Relaxed structures from a DFT study of gaseous LaCl3(OH2); name: aquatrichlorolanthanum

They can include metastable forms and fragments. An ion may have rearranged or come apart. Learned potentials proposed many of the starting structures.

The neutral form of LaCl3(OH2) (3 Cl, 2 H, 1 La and 1 O atoms, singlet), relaxed in ωB97X-D3(BJ):
7
pbc="F F F"
La 0.311 -0.862 -0.728
Cl 2.543 -2.145 -0.296
Cl 0.244 1.193 -2.363
Cl -1.939 -1.804 0.238
O -0.104 0.957 1.001
H -0.901 0.819 1.528
H -0.154 1.842 0.619

The cation of LaCl3(OH2) (3 Cl, 2 H, 1 La and 1 O atoms, charge +1, doublet), relaxed in ωB97X-D3(BJ):
7
pbc="F F F"
La -0.078 -0.573 -0.473
Cl 2.318 -1.702 -0.947
Cl 1.12 -0.424 -2.885
Cl -2.087 -2.066 -0.149
O -0.361 1.315 1.216
H 0.203 2.074 1.417
H -1.115 1.375 1.82

The anion of LaCl3(OH2) (3 Cl, 2 H, 1 La and 1 O atoms, charge -1, doublet), relaxed in ωB97X-D3(BJ):
7
pbc="F F F"
La 0.975 -0.646 -0.074
Cl 2.471 -2.498 -1.302
Cl 0.734 1.491 -1.743
Cl -1.259 -1.853 0.911
O -0.697 1.204 0.992
H -1.449 0.597 1.048
H -0.774 1.707 0.168

The neutral form of LaCl2(OH2) (2 Cl, 2 H, 1 La and 1 O atoms, doublet), relaxed in ωB97X-D3(BJ):
6
pbc="F F F"
La 0.941 -0.193 0.784
Cl 2.956 0.348 2.362
Cl -1.49 -1.005 1.4
O -0.473 0.259 -1.334
H -1.332 -0.064 -1.014
H -0.602 0.655 -2.199

The cation of LaCl2(OH2) (2 Cl, 2 H, 1 La and 1 O atoms, charge +1, singlet), relaxed in ωB97X-D3(BJ):
6
pbc="F F F"
La 0.772 -1.053 0.711
Cl 2.282 0.822 1.444
Cl -1.445 -1.079 1.908
O -0.335 0.168 -1.167
H -1.298 0.27 -1.173
H 0.024 0.873 -1.723

The anion of LaCl2(OH2) (2 Cl, 2 H, 1 La and 1 O atoms, charge -1, singlet), relaxed in ωB97X-D3(BJ):
6
pbc="F F F"
La -0.585 -0.751 0.677
Cl 1.979 0.069 0.841
Cl -1.691 -1.949 2.787
O 0.035 0.518 -1.562
H -0.617 1.239 -1.511
H 0.879 0.874 -1.231
